Relaxed crystal structures

Sc2Cr4Ge5 (Ibam), relaxed in r2SCAN:
{"group": "Ibam", "cell": {"a": 7.904, "b": 16.755, "c": 5.27}, "sites": [["Sc", "8j", 0.1203, 0.1418, 0], ["Cr", "8g", 0, 0.3055, 0.25], ["Cr", "8j", 0.2478, 0.4388, 0], ["Ge", "4a", 0, 0, 0.25], ["Ge", "8j", 0.0809, 0.5664, 0], ["Ge", "8j", 0.1991, 0.7923, 0]]}

Cr4Fe5Ge2 (R-3m), relaxed in PBEsol:
{"group": "R-3m", "cell": {"a": 3.941, "c": 27.04}, "sites": [["Fe", "3a", 0, 0, 0], ["Ge", "6c", 0, 0, 0.0888], ["Cr", "6c", 0, 0, 0.1805], ["Fe", "6c", 0, 0, 0.2717], ["Cr", "6c", 0, 0, 0.362], ["Fe", "6c", 0, 0, 0.4536]]}

Mo2Cr4Mn5 (R-3m), relaxed in PBEsol:
{"group": "R-3m", "cell": {"a": 4.028, "c": 27.325}, "sites": [["Mn", "3a", 0, 0, 0], ["Mo", "6c", 0, 0, 0.0906], ["Cr", "6c", 0, 0, 0.1791], ["Mn", "6c", 0, 0, 0.2746], ["Cr", "6c", 0, 0, 0.3609], ["Mn", "6c", 0, 0, 0.4533]]}

Cr4Mn5Sn2 (R-3m), relaxed in PBEsol:
{"group": "R-3m", "cell": {"a": 4.051, "c": 28.414}, "sites": [["Mn", "3a", 0, 0, 0], ["Sn", "6c", 0, 0, 0.09], ["Cr", "6c", 0, 0, 0.1826], ["Mn", "6c", 0, 0, 0.2781], ["Cr", "6c", 0, 0, 0.3597], ["Mn", "6c", 0, 0, 0.4593]]}
